Relaxed structures: Ia-3 La2O3(110) on Fm-3m PbS(110)

1 cell of La2O3(110) on 4 of PbS(110), with [1-11] along [1-1-1]; the film is strained by +4.9% and +4.9% in the plane and −4.1% along its normal. The learned potential PET-MAD placed the film on the substrate, for up to three pairs of terminations. DFT then relaxed up to 6 Å on each side of the interface, with the rest of the substrate held and the rest of the film rigid, and the same atoms of each slab alone.

The strained slab of Ia-3 La2O3(110) alone (40 La and 60 O atoms), relaxed in r2SCAN+rVV10:
100
Lattice="8.4066 5.9444 0 -8.4066 5.9444 0 0 0 30.72" pbc="T T F"
O -4.99 6.995 6.605
La -2.453 2.647 6.692
O -0.91 7.663 6.766
La 1.353 8.198 6.841
La 1.395 2.381 6.864
O -0.482 3.982 6.858
O -0.906 1.117 6.995
O 3.731 7.587 6.963
La -3.234 8.52 6.981
O 3.08 3.899 7.099
O 1.449 10.015 8.204
La -1.004 5.717 8.287
O -2.995 4.119 8.367
O 5.715 4.446 8.499
La -4.982 5.649 8.52
La 3.556 5.683 8.493
O 1.265 6.897 8.66
La 7.907 5.596 8.782
O 1.514 1.242 8.868
O -3.088 7.223 8.86
O -0.69 4.453 10.349
O 3.227 4.039 10.395
La 1.688 8.655 10.371
O -1.094 1.273 10.542
La -2.838 3.05 10.541
O 3.77 7.247 10.533
La -2.876 9.066 10.543
La 1.069 2.751 10.72
O -5.025 4.397 10.67
O -0.476 9.966 10.698
La 3.166 5.656 12.236
O -2.718 7.238 12.154
O 1.183 7.262 12.235
O -6.901 6.922 12.335
La -0.743 5.699 12.438
La 7.663 5.699 12.438
O 5.402 4.482 12.544
O -2.675 4.138 12.639
La -4.651 5.747 12.642
O 1.219 4.163 12.723
O -0.998 1.421 14.194
O 3.504 6.984 14.205
La -2.563 8.667 14.161
O -0.44 10.111 14.336
La 1.345 2.335 14.36
O -5.259 4.173 14.383
La 1.352 8.34 14.357
O -0.79 6.979 14.517
O -4.696 7.37 14.521
La -3.137 2.717 14.556
O 1.487 4.162 15.995
O 5.39 4.139 16.079
La 7.37 5.733 16.079
O -2.698 4.483 16.178
La -4.947 5.707 16.282
La 3.459 5.701 16.279
O 1.199 0.976 16.386
La -0.45 5.667 16.483
O 1.53 7.259 16.482
O 5.428 7.238 16.563
La 1.645 2.743 18.005
O -5.204 4.037 18.039
O -0.7 10.359 18.046
La -2.84 3.124 18.199
O -4.643 7.229 18.181
O -1.05 7.228 18.228
La -2.845 9.005 18.205
O -0.493 4.033 18.363
O 3.406 4.422 18.36
La 1.072 8.678 18.398
O 5.655 7.254 19.828
O 1.175 1.312 19.889
La -5.258 5.659 19.906
O 1.519 6.935 20.025
La -0.731 5.705 20.092
La 7.68 5.701 20.084
O -2.989 4.509 20.173
O 5.724 4.172 20.303
La 3.786 5.789 20.253
O 1.211 10.1 20.363
La -2.569 2.812 21.864
O -4.924 7.043 21.858
O -0.996 7.362 21.911
La 1.332 2.423 22.043
O -0.499 4.166 21.972
O 3.174 4.247 22.144
La 1.329 8.278 22.149
O -0.746 1.033 22.162
O 3.705 7.312 22.269
La -3.051 8.825 22.389
O -3.111 4.348 23.492
O 1.252 10.22 23.483
O 5.725 4.776 23.738
La -1.143 5.821 23.653
La 3.414 5.725 23.819
La -4.888 5.87 23.818
O 1.25 6.488 23.834
O 1.463 1.238 24.02
La 8.056 5.705 24.003
O -3.005 7.182 24.081

The interface (40 La, 60 O, 44 Pb and 44 S atoms), relaxed in r2SCAN+rVV10:
188
Lattice="8.4066 5.9444 0 -8.4066 5.9444 0 0 0 53.76" pbc="T T F"
Pb 0.002 0.223 6.62
Pb -4.202 6.167 6.62
Pb 0.002 6.167 6.62
Pb 4.205 6.167 6.62
S -0.003 2.885 6.695
S -4.206 8.829 6.695
S -0.003 8.829 6.695
S 4.201 8.829 6.695
Pb -2.104 3.016 8.537
Pb 2.099 3.016 8.537
S -6.305 5.978 8.469
S -2.101 5.978 8.469
S 2.102 5.978 8.469
S 6.305 5.978 8.469
Pb -2.104 8.96 8.537
Pb 2.099 8.96 8.537
Pb -0.002 0.081 10.84
Pb -4.205 6.025 10.84
Pb -0.002 6.025 10.84
Pb 4.202 6.025 10.84
S 0.002 2.871 10.868
S -4.201 8.815 10.868
S 0.002 8.815 10.868
S 4.206 8.815 10.868
Pb -2.102 2.972 12.863
Pb 2.102 2.972 12.863
S -6.305 5.944 12.863
S -2.102 5.944 12.863
S 2.102 5.944 12.863
S 6.305 5.944 12.863
Pb -2.102 8.917 12.863
Pb 2.102 8.917 12.863
Pb 0 0 14.964
S -4.203 2.972 14.964
S 0 2.972 14.964
S 4.203 2.972 14.964
Pb -4.203 5.944 14.964
Pb 0 5.944 14.964
Pb 4.203 5.944 14.964
S 0 8.917 14.964
Pb -2.102 2.972 17.066
Pb 2.102 2.972 17.066
S -6.305 5.944 17.066
S -2.102 5.944 17.066
S 2.102 5.944 17.066
S 6.305 5.944 17.066
Pb -2.102 8.917 17.066
Pb 2.102 8.917 17.066
Pb 0 0 19.168
S -4.203 2.972 19.168
S 0 2.972 19.168
S 4.203 2.972 19.168
Pb -4.203 5.944 19.168
Pb 0 5.944 19.168
Pb 4.203 5.944 19.168
S 0 8.917 19.168
Pb -2.102 2.972 21.269
Pb 2.102 2.972 21.269
S -6.305 5.944 21.269
S -2.102 5.944 21.269
S 2.102 5.944 21.269
S 6.305 5.944 21.269
Pb -2.102 8.917 21.269
Pb 2.102 8.917 21.269
S -4.128 2.992 23.282
S 4.169 2.995 23.28
Pb 0.055 5.971 23.329
S 0.167 2.968 23.447
Pb -8.336 5.915 23.449
Pb 4.265 5.935 23.383
Pb -4.242 5.978 23.365
S -0.076 8.905 23.404
Pb 2.098 2.946 25.429
S -6.302 6.005 25.36
S 2.005 6.003 25.429
Pb 2.159 8.958 25.389
Pb -2.008 2.945 25.474
S 6.227 5.872 25.602
Pb -2.083 8.925 25.585
S -2.046 5.889 25.744
S 0.054 9.004 27.229
Pb 0.161 6.141 27.423
S 4.308 8.619 27.372
S 0.066 3.249 27.515
Pb -4.106 5.837 27.66
Pb 4.579 5.889 27.779
Pb -0.076 0.163 28.176
S -3.621 8.498 28.478
O 6.284 6.084 29.23
O -3.621 4.76 29.658
La -2.03 2.824 29.762
O 0.789 10.633 29.767
La 2.2 2.934 29.88
La 2.652 9.116 29.87
La -1.038 9.059 30.031
O 0.249 1.73 30.232
O 0.815 7.701 30.265
O 4.426 7.824 30.678
O 2.507 4.647 31.357
O -1.402 4.292 31.519
O -5.496 7.537 31.624
La -3.518 5.781 31.695
La 4.892 5.761 31.672
La -7.536 5.98 31.722
O -1.723 7.463 31.798
O -5.671 4.416 31.936
La 0.36 6.081 31.886
O -1.281 10.579 31.886
O 5.141 7.376 33.385
O 0.524 1.569 33.544
La 2.501 3.142 33.465
O 0.843 7.805 33.567
La -1.39 3.085 33.665
O 4.673 4.335 33.706
La -1.434 8.987 33.671
La 3.139 8.959 33.813
O -3.324 4.615 33.85
O 0.608 4.638 33.892
La 5.204 6.045 35.382
O -1.644 7.339 35.416
O -5.547 7.717 35.423
O -5.897 4.585 35.605
La -7.692 6.363 35.581
La 0.719 6.427 35.576
O -1.083 10.532 35.558
O -1.441 1.78 35.737
O 3.066 7.335 35.74
La -3.775 6.036 35.775
O 0.841 4.595 37.216
O 4.742 4.62 37.298
La -1.681 8.958 37.299
O -3.342 4.279 37.397
La 2.816 3.057 37.501
La 2.816 9.001 37.501
O 0.554 7.784 37.607
O 0.884 1.496 37.702
La -1.092 3.104 37.705
O -3.628 7.466 37.786
La 0.996 6.025 39.223
O -5.845 4.723 39.257
O -1.343 10.287 39.267
O -1.7 1.531 39.445
La -3.503 5.637 39.422
La 4.911 5.698 39.419
O 3.119 7.469 39.399
O 2.769 4.336 39.58
O -1.137 4.728 39.583
La -7.984 6.019 39.618
O 0.542 7.441 41.142
O -3.36 7.464 41.058
La 2.522 9.035 41.142
O 0.861 1.841 41.24
La -1.388 3.065 41.344
La -1.389 9.003 41.341
O -3.648 4.278 41.448
La 3.109 3.025 41.546
O 5.089 4.617 41.545
O 0.581 10.541 41.626
La -3.204 6.059 43.049
O -1.658 1.391 43.082
O 2.885 7.694 43.102
O -1.057 4.592 43.205
O 2.508 4.611 43.229
La 0.701 6.344 43.225
La -7.655 6.428 43.222
La 4.595 6.02 43.385
O -5.365 7.356 43.379
O -1.438 7.751 43.417
O -3.633 4.564 44.91
O 0.955 10.521 44.901
La -1.617 2.979 44.991
O 5.004 4.285 45.108
La 2.849 8.959 45.246
O 0.557 1.793 45.267
La 2.714 3.049 45.285
O 0.86 7.409 45.396
La -1.139 9.014 45.476
O 4.832 7.375 45.577
O -1.189 4.439 46.743
O -5.212 7.217 46.667
O 2.568 4.952 46.841
La -7.318 5.873 46.778
La -3.536 5.705 46.91
O -1.645 7.311 46.919
La 4.928 5.58 46.957
O -1.22 10.968 47.025
O -5.542 4.344 47.144
La 0.335 5.983 47.114

The strained slab of Ia-3 La2O3(110) alone (40 La and 60 O atoms), relaxed in r2SCAN+rVV10:
100
Lattice="8.4066 5.9444 0 -8.4066 5.9444 0 0 0 30.72" pbc="T T F"
O 0.853 10.491 6.604
La -1.819 3.074 6.734
O -3.628 4.579 6.67
La 2.815 3.103 6.899
O 5.01 3.847 6.887
La 2.735 9.178 6.911
O 0.508 2.176 6.997
La -1.023 9.141 7.048
O 4.968 7.616 7.225
O 0.933 7.659 7.19
La -7.497 6.179 8.319
O 2.549 4.713 8.428
O -1.405 4.383 8.535
La 4.903 5.634 8.563
O -5.343 7.561 8.568
La -3.49 5.757 8.659
O -1.668 7.5 8.739
La 0.405 6.125 8.846
O -1.164 10.697 8.781
O -5.66 4.437 8.852
O 5.03 7.477 10.341
O 0.513 1.534 10.401
La 2.457 3.144 10.438
O 0.842 7.833 10.527
La -1.432 3.068 10.621
La -1.427 9.034 10.621
O 4.726 4.31 10.682
O -3.337 4.643 10.81
La 3.096 8.989 10.807
O 0.598 4.63 10.876
La 5.174 6.067 12.321
O -1.675 7.361 12.355
O -5.578 7.739 12.362
O -5.928 4.607 12.544
La -7.723 6.385 12.521
La 0.688 6.449 12.515
O -1.114 10.553 12.497
O -1.471 1.802 12.676
La -3.806 6.058 12.714
O 3.036 7.357 12.68
O 0.81 4.617 14.156
O 4.712 4.642 14.237
La -1.712 8.98 14.238
O -3.372 4.301 14.336
La 2.785 3.078 14.44
La 2.785 9.023 14.44
O 0.524 7.806 14.546
O 0.854 1.518 14.641
La -1.123 3.126 14.644
O -3.658 7.487 14.725
O -5.876 4.745 16.196
La 0.965 6.046 16.162
O -1.374 10.308 16.206
O 3.089 7.491 16.338
O -1.73 1.553 16.384
La -3.533 5.659 16.361
La 4.881 5.72 16.358
O 2.738 4.358 16.519
O -1.167 4.75 16.522
La -8.015 6.041 16.558
O -3.391 7.486 17.997
O 0.512 7.463 18.081
La 2.492 9.057 18.081
O 0.831 1.862 18.179
La -1.419 3.087 18.283
La -1.419 9.025 18.28
O -3.679 4.3 18.387
La 3.079 3.047 18.485
O 5.058 4.639 18.484
O 0.55 10.562 18.565
O -1.688 1.413 20.021
La -3.235 6.081 19.988
O 2.854 7.716 20.041
O -1.088 4.614 20.145
O 2.478 4.633 20.168
La -7.685 6.45 20.161
La 0.671 6.366 20.164
La 4.564 6.042 20.324
O -5.395 7.378 20.319
O -1.469 7.773 20.356
O -3.664 4.586 21.849
O 0.924 10.543 21.84
La -1.648 3.001 21.93
O 4.973 4.307 22.047
O 0.526 1.815 22.206
La 2.683 3.07 22.224
La 2.818 8.98 22.185
O 0.829 7.431 22.335
La -1.17 9.036 22.415
O 4.801 7.397 22.516
O -5.243 7.238 23.606
O -1.22 4.461 23.682
La -7.348 5.895 23.717
O 2.538 4.974 23.78
La -3.567 5.727 23.85
La 4.897 5.602 23.896
O -1.676 7.333 23.859
O -1.25 10.99 23.964
O -5.572 4.366 24.083
La 0.305 6.005 24.053
